Relaxed structures from a DFT study of an O vacancy holding one H in amorphous In-Ga-Zn oxide (In:Ga:Zn = 2:1:1)

They can include metastable forms and reference structures, such as a clean host or a free molecule. Learned potentials proposed many of the starting structures, and made any amorphous part.

A periodic cell (Ga18HIn36O98Zn18, charge +1), relaxed in r2SCAN:
171
Lattice="13.0742 0 0 0 13.0742 0 0 0 13.0742" pbc="T T T"
Zn 1.492 5.011 0.05
O 0.916 3.072 0.131
O 8.465 6.075 0.182
In 3.38 9.339 0.215
O 9.3 9.866 0.508
O 3.065 0.44 0.591
In 6.167 1.874 0.607
Zn 7.67 4.388 0.583
O 11.043 1.744 0.657
O 8.185 2.45 0.744
O 0.169 6.44 0.664
Zn 2.706 2.445 0.801
O 5.804 7.417 0.768
Ga 10.657 8.72 0.825
O 12.913 12.396 0.787
O 2.939 7.461 0.985
Zn 1.759 12.157 0.966
O 2.868 4.466 1.329
In 4.395 5.934 1.291
O 12.184 9.524 1.543
O 6.882 11.062 1.556
In 12.537 2.868 1.686
O 6.065 4.45 1.704
O 10.247 12.434 1.699
O 11.237 4.522 1.834
Ga 11.827 6.224 1.858
Zn 8.537 6.908 1.95
Zn 1.384 7.38 2.046
In 5.872 9.175 1.989
O 4.042 10.312 1.96
Zn 8.785 11.111 1.982
In 9.404 1.25 2.068
O 10.449 7.424 2.142
O 5.437 1.299 2.391
In 12.098 12.354 2.652
In 3.658 0.256 2.795
O 2.378 1.945 2.781
O 7.584 8.365 2.798
O 2.011 12.038 2.91
O 1.526 8.974 3.134
O 12.592 1.262 3.29
O 0.618 3.857 3.292
Zn 10.001 4.358 3.335
O 8.372 5.399 3.286
O 12.942 6.733 3.329
In 2.781 3.978 3.363
O 8.138 0.237 3.453
Ga 6.189 4.759 3.517
O 4.266 5.442 3.516
Ga 3.206 9.623 3.491
O 9.936 2.482 3.612
In 12.57 9.014 3.631
O 4.663 8.491 3.747
O 9.312 10.575 3.782
In 6.504 1.287 4.212
O 12.713 11.213 4.216
Ga 8.143 9.254 4.263
Ga 1.111 1.913 4.362
Ga 12.97 5.134 4.445
O 4.679 0.19 4.691
O 6.402 3.31 4.661
Ga 1.518 11.756 4.749
O 11.192 4.927 4.835
O 6.38 6.08 4.862
In 11.146 1.664 5.047
Ga 8.196 6.209 4.96
O 3.131 10.726 5.002
In 8.659 12.052 5.131
O 2.701 2.904 5.185
In 4.469 6.967 5.157
O 1.759 0.425 5.319
O 8.819 7.886 5.274
H 10.65 12.943 5.263
O 7.032 10.332 5.4
O 11.776 8.976 5.54
O 12.906 2.579 5.644
Zn 5.549 11.823 5.599
O 1.215 5.359 5.675
O 2.66 7.959 5.869
O 7.096 0.126 6.008
Zn 3.554 1.235 5.986
In 11.86 10.963 6.304
Zn 2.79 4.367 6.433
O 8.419 5.046 6.364
O 0.824 11.148 6.495
O 4.418 5.355 6.635
O 9.703 10.777 6.621
In 6.303 4.072 6.656
In 10.4 4.488 6.689
Zn 1.322 6.994 6.668
O 10.136 2.343 6.766
In 10.116 8.531 6.796
In 3.363 9.648 6.813
O 4.978 2.331 7.092
O 5.069 8.161 7.081
In 6.619 9.513 7.35
O 5.091 11.062 7.307
O 10.434 6.53 7.477
Zn 6.495 1.062 7.627
In 0.222 2.886 7.656
O 3.257 0.307 7.907
O 8.303 8.3 8.036
In 1.414 12.383 8.026
O 7.612 2.691 8.076
O 2.158 3.6 8.139
O 0.188 0.968 8.239
O 11.816 4.265 8.164
Zn 8.482 6.223 8.232
Ga 9.271 1.845 8.314
O 0.513 6.655 8.304
O 6.662 5.38 8.35
In 4.959 6.509 8.432
O 11.535 8.781 8.443
Zn 9.468 11.579 8.422
O 11.399 11.848 8.421
O 2.819 10.614 8.538
Ga 11.822 6.939 8.627
O 8.564 0.152 8.749
Ga 4.323 12.018 8.795
In 3.75 2.244 8.874
O 5.62 0.299 9.241
O 3.15 6.25 9.318
O 6.59 9.847 9.444
In 1.39 5.155 9.481
In 11.929 0.381 9.679
O 10.55 2.149 9.671
O 9.067 5.049 9.714
Ga 8.217 9.016 9.806
O 0.558 11.632 9.801
O 5.058 3.548 9.883
In 7.267 3.879 9.856
In 11.944 10.24 9.879
Ga 11.39 4.009 10.008
O 9.575 10.274 9.952
O 0.174 3.59 10.157
O 11.687 6.13 10.294
In 7.277 0.196 10.527
O 5.342 7.325 10.468
O 2.686 1.729 10.63
In 2.048 10.407 10.603
O 3.807 11.761 10.612
Zn 5.214 9.339 10.709
O 7.786 2.14 11.012
Ga 3.405 6.869 11.046
O 8.287 7.654 10.989
O 0.255 9.127 11.083
O 3.246 8.732 11.205
Zn 0.939 2.266 11.371
O 1.569 6.071 11.428
O 12.634 0.94 11.479
In 9.768 6.121 11.499
Ga 4.876 4.034 11.627
O 7.568 11.492 11.557
In 3.87 0.457 11.745
O 10.604 4.096 11.713
O 6.668 4.648 11.833
In 12.898 7.226 11.75
O 11.607 11.19 11.818
O 9.925 0.159 11.857
In 9.676 2.261 11.96
In 9.539 11.114 11.951
In 6.679 6.815 12.055
O 4.097 5.576 12.206
O 10.969 7.669 12.414
O 5.866 0.14 12.464
O 5.302 9.962 12.549
O 4.489 2.592 12.7
Ga 11.615 0.101 12.766
O 1.836 10.662 12.791
Ga 6.33 11.428 12.932
Zn 12.961 10.367 12.979

A periodic cell (Ga18HIn36O98Zn18, charge +1), relaxed in HSE06:
171
Lattice="13.0742 0 0 0 13.0742 0 0 0 13.0742" pbc="T T T"
Zn 1.496 5.02 0.047
O 0.92 3.079 0.144
O 8.449 6.057 0.179
In 3.4 9.33 0.189
O 9.355 9.891 0.487
O 3.054 0.439 0.589
In 6.165 1.8 0.597
Zn 7.628 4.373 0.584
O 11.052 1.746 0.662
O 8.158 2.423 0.747
O 0.169 6.448 0.654
O 5.785 7.437 0.741
Zn 2.719 2.459 0.805
Ga 10.668 8.701 0.801
O 12.904 12.374 0.797
O 2.944 7.471 0.971
Zn 1.765 12.136 0.97
O 2.863 4.495 1.345
In 4.39 5.947 1.284
O 12.217 9.454 1.517
O 6.889 11.028 1.526
In 12.541 2.878 1.686
O 6.058 4.52 1.735
O 11.264 4.528 1.847
Ga 11.833 6.234 1.85
O 10.233 12.458 1.751
O 4.054 10.261 1.945
Zn 8.537 6.887 1.96
Zn 1.375 7.41 2.015
In 5.874 9.158 2.003
Zn 8.795 11.088 1.97
In 9.398 1.263 2.076
O 10.441 7.413 2.113
O 5.449 1.279 2.392
In 12.089 12.41 2.656
In 3.651 0.289 2.81
O 2.402 1.975 2.775
O 7.582 8.362 2.807
O 2.065 12.023 2.904
O 1.535 8.958 3.157
O 12.61 1.29 3.275
O 0.623 3.854 3.313
Zn 10.026 4.367 3.35
O 8.401 5.406 3.314
O 12.929 6.741 3.326
In 2.774 4 3.364
O 8.142 0.282 3.489
Ga 6.152 4.775 3.544
O 4.247 5.457 3.535
Ga 3.21 9.627 3.49
O 9.97 2.483 3.599
In 12.586 9.031 3.617
O 4.669 8.504 3.777
O 9.268 10.584 3.788
In 6.494 1.3 4.22
O 12.725 11.223 4.166
Ga 8.132 9.246 4.279
Ga 1.114 1.942 4.356
Ga 12.974 5.154 4.439
O 4.686 0.202 4.695
O 6.384 3.318 4.676
Ga 1.522 11.771 4.736
O 11.213 4.907 4.86
O 6.38 6.096 4.864
Ga 8.194 6.21 4.973
O 3.104 10.712 5.012
In 11.144 1.681 5.054
In 8.63 12.052 5.124
O 2.699 2.924 5.175
In 4.468 6.974 5.167
H 10.709 12.946 5.244
O 1.786 0.443 5.263
O 8.824 7.888 5.286
O 7.034 10.321 5.428
O 11.759 9.018 5.51
Zn 5.552 11.835 5.621
O 12.909 2.542 5.666
O 1.214 5.377 5.668
O 2.682 7.954 5.912
O 7.088 0.126 6.009
Zn 3.546 1.247 5.983
In 11.836 11.004 6.247
Zn 2.78 4.372 6.436
O 8.421 5.056 6.381
O 0.772 11.232 6.473
O 4.416 5.361 6.633
O 9.718 10.815 6.604
In 6.285 4.069 6.67
In 10.4 4.493 6.699
Zn 1.315 6.996 6.673
O 10.123 2.353 6.762
In 10.134 8.532 6.792
In 3.385 9.647 6.813
O 4.965 2.341 7.111
O 5.08 8.158 7.105
O 5.085 11.051 7.313
In 6.62 9.505 7.361
O 10.445 6.53 7.472
Zn 6.488 1.072 7.629
In 0.216 2.872 7.664
O 3.235 0.314 7.914
O 8.317 8.304 8.031
In 1.402 12.374 8.043
O 7.612 2.691 8.088
O 2.141 3.598 8.139
O 11.807 4.236 8.171
Zn 8.465 6.218 8.225
O 0.21 0.975 8.286
Ga 9.271 1.847 8.314
O 6.635 5.361 8.348
O 0.502 6.646 8.309
In 4.95 6.502 8.43
O 11.526 8.773 8.448
Zn 9.485 11.584 8.426
O 11.406 11.859 8.445
O 2.805 10.609 8.515
Ga 11.814 6.936 8.636
O 8.569 0.157 8.75
Ga 4.3 12.024 8.785
In 3.736 2.25 8.882
O 5.623 0.273 9.225
O 3.156 6.219 9.322
O 6.606 9.83 9.441
In 1.384 5.159 9.477
In 11.922 0.384 9.687
O 10.557 2.137 9.665
O 9.017 5.071 9.731
Ga 8.231 9.004 9.802
O 0.571 11.596 9.795
O 5.064 3.511 9.907
In 7.254 3.872 9.862
In 11.959 10.237 9.865
Ga 11.408 3.999 10.019
O 9.573 10.271 9.95
O 0.183 3.605 10.171
O 11.674 6.114 10.292
In 7.265 0.197 10.501
O 5.34 7.296 10.472
In 2.049 10.386 10.596
O 3.761 11.779 10.588
O 2.713 1.752 10.652
Zn 5.221 9.3 10.689
O 7.794 2.124 11.006
Ga 3.401 6.852 11.044
O 8.28 7.659 11.002
O 0.249 9.106 11.072
O 3.244 8.716 11.184
Zn 0.947 2.273 11.376
O 1.556 6.073 11.415
O 12.669 0.92 11.47
In 9.749 6.107 11.498
Ga 4.873 4.018 11.642
O 7.6 11.538 11.566
O 10.575 4.076 11.694
In 12.887 7.216 11.739
In 3.841 0.434 11.751
O 6.654 4.646 11.835
O 11.62 11.179 11.793
O 9.97 0.162 11.866
In 9.563 11.126 11.928
In 9.67 2.243 11.956
In 6.684 6.806 12.056
O 4.075 5.555 12.205
O 5.835 0.113 12.446
O 10.963 7.631 12.405
O 5.288 9.978 12.501
O 4.51 2.594 12.737
Ga 11.647 0.12 12.765
O 1.847 10.644 12.784
Ga 6.338 11.408 12.909
Zn 12.964 10.359 12.965

A periodic cell (Ga18HIn36O98Zn18, net moment 1 μB), relaxed in r2SCAN:
171
Lattice="13.0742 0 0 0 13.0742 0 0 0 13.0742" pbc="T T T"
Zn 1.447 4.975 0.12
O 0.866 3.047 0.195
O 8.404 6.096 0.206
In 3.425 9.206 0.198
In 6.373 1.653 0.522
O 9.294 9.863 0.532
O 3.061 0.427 0.625
O 11.137 1.5 0.593
Zn 7.637 4.372 0.595
O 0.166 6.426 0.707
O 5.665 7.488 0.672
O 8.802 12.663 0.711
Zn 2.689 2.429 0.847
O 8.273 2.522 0.772
O 13.019 12.327 0.811
Ga 10.616 8.711 0.875
O 2.892 7.38 1.024
Zn 1.887 12.015 0.991
O 2.882 4.421 1.327
In 4.385 5.902 1.283
O 6.677 10.93 1.542
O 12.179 9.45 1.602
O 6.078 4.596 1.748
In 12.442 2.838 1.759
O 11.2 4.544 1.759
Ga 11.796 6.239 1.874
Zn 8.579 11.121 1.916
In 9.457 1.054 2.008
Zn 8.534 6.86 1.99
O 3.947 10.241 1.955
Zn 1.35 7.375 2.095
In 5.799 9.099 2.055
O 10.408 7.42 2.208
O 5.595 1.161 2.339
In 12.413 12.415 2.742
H 10.639 12.505 2.689
In 3.71 0.278 2.771
O 2.497 1.985 2.833
O 7.505 8.254 2.85
O 1.991 12.096 2.966
O 1.506 8.949 3.202
O 12.825 1.305 3.305
O 10.347 2.419 3.303
O 0.624 3.927 3.277
Zn 9.982 4.291 3.282
O 8.38 5.353 3.34
In 2.768 4.018 3.383
O 12.9 6.752 3.36
Ga 3.177 9.599 3.523
Ga 6.171 4.789 3.561
O 4.245 5.467 3.56
O 8.308 0.388 3.67
In 12.557 9.016 3.69
O 9.152 10.613 3.691
O 4.635 8.475 3.799
In 6.512 1.284 4.231
Ga 8.093 9.233 4.249
O 12.835 11.188 4.333
Ga 1.176 1.936 4.433
Ga 12.952 5.144 4.458
O 4.658 0.221 4.686
O 6.377 3.312 4.677
O 11.157 4.933 4.78
O 6.38 6.09 4.916
Ga 1.595 11.763 4.851
In 11.191 1.573 5.009
Ga 8.204 6.218 4.986
O 3.201 10.728 5.023
O 2.69 2.945 5.223
In 4.452 6.962 5.215
In 8.607 12.015 5.181
O 8.833 7.903 5.275
O 1.787 0.44 5.404
O 7.002 10.3 5.42
O 11.794 8.992 5.612
Zn 5.457 11.803 5.604
O 12.9 2.608 5.66
O 1.166 5.392 5.721
O 2.636 7.964 5.915
O 7.006 0.081 6.025
Zn 3.552 1.253 6.022
O 8.413 5.053 6.39
In 11.954 10.967 6.408
Zn 2.734 4.396 6.478
O 10.028 2.348 6.599
In 10.401 4.5 6.638
O 9.732 10.832 6.596
O 0.949 11.113 6.61
In 6.301 4.069 6.683
O 4.405 5.33 6.669
Zn 1.275 7.022 6.713
In 10.102 8.565 6.821
In 3.325 9.652 6.866
O 4.936 2.326 7.11
O 5.053 8.132 7.119
O 5.058 11.053 7.325
In 6.596 9.5 7.372
O 10.419 6.551 7.478
Zn 6.428 1.032 7.621
In 0.168 2.859 7.692
O 3.203 0.31 7.989
O 7.557 2.673 8.061
O 11.799 4.307 8.113
O 8.323 8.344 8.072
Ga 9.222 1.835 8.176
O 2.107 3.582 8.16
In 1.364 12.393 8.176
O 0.076 0.936 8.257
Zn 8.494 6.235 8.267
O 6.684 5.369 8.39
O 0.49 6.702 8.368
Zn 9.493 11.565 8.449
O 11.42 11.826 8.444
In 4.951 6.467 8.461
O 11.499 8.805 8.496
O 2.881 10.54 8.644
O 8.553 0.146 8.681
Ga 11.786 6.966 8.655
Ga 4.273 12 8.842
In 3.727 2.271 8.899
O 5.602 0.254 9.228
O 3.132 6.139 9.329
O 10.482 2.252 9.495
In 1.313 5.13 9.496
O 6.578 9.821 9.45
In 11.727 0.478 9.692
O 9.131 4.989 9.7
O 0.54 11.482 9.845
O 5.118 3.493 9.905
In 7.306 3.825 9.88
Ga 11.231 4.048 9.945
Ga 8.243 9.075 9.867
In 11.874 10.244 9.989
O 9.594 10.335 10.041
O 0.053 3.586 10.133
O 11.63 6.131 10.312
In 7.26 0.124 10.474
O 5.313 7.268 10.464
Zn 5.173 9.255 10.646
O 3.66 11.869 10.639
O 2.738 1.93 10.723
In 2.039 10.348 10.667
O 8.276 7.606 10.941
O 7.761 2.048 11.088
Ga 3.37 6.766 11.053
O 3.189 8.623 11.194
O 0.167 9.095 11.202
O 12.941 0.797 11.334
O 10.27 0.237 11.383
Zn 0.92 2.368 11.386
O 1.533 6.001 11.457
O 7.56 11.401 11.473
In 9.74 6.087 11.555
Ga 4.914 3.949 11.662
O 10.55 4.032 11.723
In 3.849 0.525 11.773
O 6.699 4.635 11.825
In 12.865 7.171 11.795
In 9.668 2.181 12.037
In 6.664 6.805 12.048
O 11.601 11.191 11.987
In 9.51 11.366 12.14
O 4.108 5.499 12.203
O 5.843 0.04 12.378
O 5.209 9.98 12.413
O 10.946 7.566 12.527
Ga 11.903 0.037 12.603
O 4.631 2.524 12.78
O 1.857 10.536 12.841
Ga 6.325 11.348 12.872
Zn 12.979 10.263 13.055

A periodic cell (Ga18HIn36O98Zn18, net moment 1 μB), relaxed in HSE06:
171
Lattice="13.0742 0 0 0 13.0742 0 0 0 13.0742" pbc="T T T"
Zn 1.469 4.989 0.097
O 0.898 3.056 0.182
O 8.402 6.072 0.192
In 3.415 9.232 0.181
In 6.319 1.654 0.54
O 9.324 9.846 0.511
O 3.055 0.423 0.616
O 11.13 1.518 0.617
Zn 7.606 4.362 0.584
O 8.228 2.491 0.749
O 0.167 6.423 0.695
O 5.691 7.47 0.67
O 8.892 12.63 0.74
Zn 2.724 2.445 0.837
Ga 10.623 8.674 0.854
O 12.967 12.317 0.852
O 2.909 7.401 1.001
Zn 1.845 12.041 1.003
O 2.881 4.456 1.34
In 4.387 5.913 1.27
O 6.688 10.895 1.511
O 12.195 9.389 1.581
In 12.491 2.839 1.721
O 11.247 4.516 1.796
O 6.072 4.608 1.762
Ga 11.81 6.225 1.872
O 3.971 10.19 1.949
Zn 8.586 11.082 1.903
In 9.424 1.068 2.014
Zn 8.524 6.838 1.99
Zn 1.351 7.392 2.06
In 5.802 9.076 2.053
O 10.404 7.381 2.172
O 5.58 1.17 2.357
In 3.707 0.295 2.786
O 2.519 2.004 2.814
H 10.566 12.517 2.814
In 12.316 12.467 2.754
O 7.504 8.251 2.857
O 2.081 12.059 2.957
O 1.522 8.924 3.218
O 12.819 1.338 3.264
O 0.65 3.909 3.306
Zn 10.008 4.283 3.306
O 10.248 2.392 3.364
In 2.785 4.024 3.377
O 8.397 5.348 3.355
O 12.899 6.747 3.355
Ga 3.185 9.606 3.525
Ga 6.16 4.789 3.573
O 4.249 5.472 3.565
O 8.26 0.357 3.651
In 12.581 9.035 3.674
O 9.132 10.601 3.697
O 4.646 8.487 3.826
In 6.509 1.287 4.24
Ga 8.092 9.217 4.263
O 12.848 11.203 4.268
Ga 1.167 1.968 4.405
Ga 12.964 5.152 4.452
O 4.675 0.22 4.694
O 6.374 3.311 4.689
O 11.184 4.901 4.806
Ga 1.591 11.782 4.825
O 6.386 6.086 4.918
In 11.169 1.595 5.027
Ga 8.209 6.21 4.992
O 3.16 10.707 5.043
O 2.69 2.96 5.206
In 4.464 6.963 5.216
In 8.591 12.007 5.164
O 1.805 0.464 5.333
O 8.842 7.895 5.284
O 7.02 10.287 5.449
O 11.773 9.047 5.575
Zn 5.483 11.818 5.634
O 12.898 2.562 5.67
O 1.153 5.393 5.737
O 7.02 0.084 6.029
Zn 3.545 1.264 6.005
O 2.669 7.948 5.958
O 8.429 5.064 6.405
In 11.917 11.026 6.351
Zn 2.732 4.396 6.476
O 10.04 2.364 6.628
O 9.745 10.871 6.586
O 0.873 11.211 6.578
In 6.287 4.067 6.687
In 10.415 4.508 6.658
O 4.405 5.337 6.662
Zn 1.28 7.018 6.721
In 10.127 8.562 6.814
In 3.363 9.641 6.865
O 4.928 2.332 7.121
O 5.076 8.129 7.137
O 5.064 11.038 7.335
In 6.61 9.49 7.385
O 10.444 6.552 7.471
Zn 6.434 1.044 7.627
In 0.174 2.848 7.682
O 3.187 0.312 7.984
O 7.559 2.683 8.063
O 11.813 4.284 8.127
O 8.347 8.347 8.064
Ga 9.225 1.851 8.198
O 2.099 3.58 8.16
In 1.351 12.388 8.182
O 0.112 0.958 8.322
Zn 8.484 6.229 8.252
O 6.657 5.358 8.375
O 0.488 6.704 8.379
In 4.942 6.464 8.457
O 11.488 8.799 8.506
Zn 9.505 11.587 8.456
O 11.425 11.852 8.465
O 2.852 10.554 8.604
O 8.555 0.164 8.692
Ga 11.787 6.967 8.666
Ga 4.257 12.007 8.825
In 3.719 2.265 8.898
O 5.605 0.237 9.22
O 3.138 6.131 9.331
O 10.503 2.251 9.501
In 1.316 5.139 9.487
O 6.603 9.804 9.451
In 11.734 0.483 9.714
O 9.076 5.017 9.717
O 0.547 11.462 9.839
O 5.109 3.473 9.912
In 7.286 3.834 9.875
Ga 8.267 9.065 9.86
Ga 11.283 4.03 9.968
O 9.597 10.338 10.042
In 11.876 10.252 9.979
O 0.084 3.605 10.162
O 11.626 6.114 10.309
In 7.254 0.144 10.465
O 5.309 7.256 10.47
Zn 5.189 9.241 10.643
O 3.653 11.853 10.617
O 2.761 1.894 10.72
In 2.037 10.341 10.656
Ga 3.366 6.773 11.048
O 8.275 7.618 10.956
O 7.777 2.058 11.051
O 3.183 8.631 11.181
O 0.148 9.091 11.202
O 10.272 0.254 11.404
O 12.933 0.789 11.36
Zn 0.941 2.34 11.376
O 1.523 6.022 11.437
In 9.728 6.074 11.54
O 7.572 11.452 11.484
Ga 4.898 3.952 11.656
O 10.533 4.021 11.708
In 3.832 0.482 11.775
O 6.672 4.64 11.819
In 12.856 7.169 11.785
In 9.654 2.18 12.034
In 6.674 6.8 12.041
O 11.599 11.206 11.972
In 9.517 11.363 12.141
O 4.074 5.488 12.197
O 5.826 0.046 12.39
O 5.198 9.989 12.396
O 10.943 7.531 12.508
Ga 11.879 0.045 12.621
O 4.615 2.542 12.791
O 1.851 10.558 12.831
Ga 6.321 11.345 12.86
Zn 12.968 10.266 13.043

A periodic cell (Ga18HIn36O98Zn18, charge -1), relaxed in r2SCAN:
171
Lattice="13.0742 0 0 0 13.0742 0 0 0 13.0742" pbc="T T T"
Zn 1.484 5.025 0.048
In 3.482 9.228 0.102
O 0.884 3.099 0.15
O 8.402 6.12 0.185
In 6.265 1.791 0.471
O 9.351 9.931 0.52
O 3.034 0.509 0.589
Zn 7.615 4.427 0.582
O 0.152 6.436 0.627
O 5.624 7.571 0.602
O 11.069 1.736 0.676
Zn 2.686 2.493 0.798
O 8.222 2.501 0.789
Ga 10.681 8.759 0.837
O 13.008 12.431 0.877
O 2.887 7.41 0.972
Zn 1.845 12.093 0.954
O 2.851 4.463 1.347
In 4.365 5.97 1.308
O 6.874 11.01 1.396
O 12.221 9.547 1.553
In 12.552 2.835 1.733
O 6.064 4.653 1.73
O 10.324 12.418 1.729
O 11.242 4.5 1.832
Ga 11.827 6.202 1.822
O 4.106 10.234 1.824
Zn 8.62 6.865 1.957
Zn 1.378 7.343 2.049
In 5.94 9.157 1.97
Zn 8.761 11.173 1.992
In 9.445 1.222 2.096
O 10.503 7.447 2.149
O 5.497 1.412 2.314
In 3.724 0.37 2.708
O 7.66 8.354 2.713
In 12.164 12.259 2.721
O 2.32 1.94 2.813
O 2.199 12.037 2.886
O 1.579 8.922 3.16
O 8.074 0.152 3.305
O 0.577 3.838 3.329
O 8.474 5.432 3.317
O 12.962 6.702 3.293
Ga 3.293 9.513 3.345
O 12.584 1.202 3.357
In 2.712 3.963 3.401
Zn 10.032 4.33 3.352
O 4.669 8.292 3.543
O 9.917 2.459 3.649
Ga 6.078 4.767 3.555
O 4.198 5.397 3.571
In 12.598 8.965 3.608
O 9.319 10.597 3.803
In 6.541 1.305 4.165
Ga 8.118 9.273 4.198
O 12.984 11.114 4.22
Ga 1.091 1.822 4.436
Ga 12.982 5.159 4.453
O 4.678 0.27 4.626
O 6.366 3.325 4.672
Ga 1.786 11.64 4.688
O 11.223 4.909 4.839
O 6.379 6.129 4.791
O 3.499 10.652 4.813
Ga 8.186 6.248 4.955
In 11.102 1.594 5.094
O 6.823 10.366 5.063
O 2.651 2.839 5.223
In 4.497 7.001 5.172
Zn 5.258 11.607 5.237
In 8.557 12.036 5.155
H 10.38 12.974 5.21
O 8.744 7.951 5.294
O 1.714 0.296 5.415
O 11.783 8.857 5.499
O 1.279 5.385 5.627
O 12.885 2.459 5.716
O 7.191 0.32 5.945
O 2.74 7.972 5.937
Zn 3.578 1.205 6.003
Zn 2.801 4.339 6.446
O 8.369 5.066 6.357
In 12.334 10.719 6.397
O 1.531 10.833 6.488
O 4.437 5.348 6.624
In 6.293 4.052 6.698
In 10.359 4.54 6.663
Zn 1.368 7.003 6.672
O 10.119 2.392 6.779
In 10.049 8.655 6.818
In 3.426 9.704 6.858
O 8.854 10.632 6.868
O 5.241 8.225 6.979
O 4.926 2.322 7.103
In 6.772 9.725 7.22
O 5.097 11.215 7.158
O 10.418 6.585 7.399
Zn 6.447 1.003 7.574
In 0.111 2.885 7.731
In 1.217 12.534 7.767
O 3.161 0.271 7.904
O 7.538 2.712 8.086
O 2.09 3.569 8.114
O 11.763 4.344 8.136
O 8.282 8.204 8.074
Zn 8.467 6.237 8.231
Ga 9.195 1.877 8.269
O 0.499 6.663 8.283
O 0.025 0.996 8.4
O 6.643 5.38 8.391
In 4.982 6.607 8.36
O 11.538 8.813 8.408
Zn 9.343 11.552 8.504
Ga 11.794 6.967 8.562
O 8.488 0.218 8.758
Ga 4.293 12.004 8.78
O 11.172 11.966 8.796
In 3.713 2.238 8.873
O 3.574 10.108 8.935
O 5.562 0.305 9.205
O 3.172 6.138 9.258
O 6.668 9.971 9.338
In 1.347 5.128 9.445
O 0.709 11.263 9.364
O 10.391 2.3 9.687
O 9.123 5.016 9.684
In 11.647 0.546 9.85
Ga 8.181 9 9.778
O 5.093 3.475 9.894
In 7.266 3.887 9.876
In 11.94 10.287 9.862
Ga 11.216 4.141 9.973
O 9.583 10.175 10.049
O 0.03 3.622 10.123
O 11.614 6.192 10.257
Zn 5.023 9.41 10.286
O 5.271 7.396 10.369
In 7.21 0.248 10.489
O 3.501 12.046 10.525
In 2.09 10.378 10.576
O 2.68 2.012 10.69
Ga 3.367 6.807 10.973
O 8.216 7.625 10.966
O 7.69 2.159 11.159
O 3.032 8.58 11.242
O 0.168 9.162 11.154
Zn 0.861 2.361 11.355
O 1.52 6.005 11.384
O 12.782 0.857 11.503
In 9.714 6.177 11.53
Ga 4.857 4.025 11.607
O 7.656 11.622 11.566
In 3.782 0.588 11.732
In 12.877 7.225 11.715
O 10.068 0.249 11.764
O 10.552 4.164 11.763
O 6.647 4.7 11.816
In 9.602 11.158 11.94
O 11.678 11.269 11.892
In 9.648 2.318 12.037
In 6.577 6.867 11.988
O 4.094 5.579 12.18
O 5.182 10.067 12.159
O 5.783 0.106 12.379
O 10.956 7.657 12.454
O 4.537 2.617 12.736
Ga 11.721 0.084 12.808
O 1.9 10.626 12.778
Ga 6.284 11.367 12.774
Zn 13.029 10.322 12.958
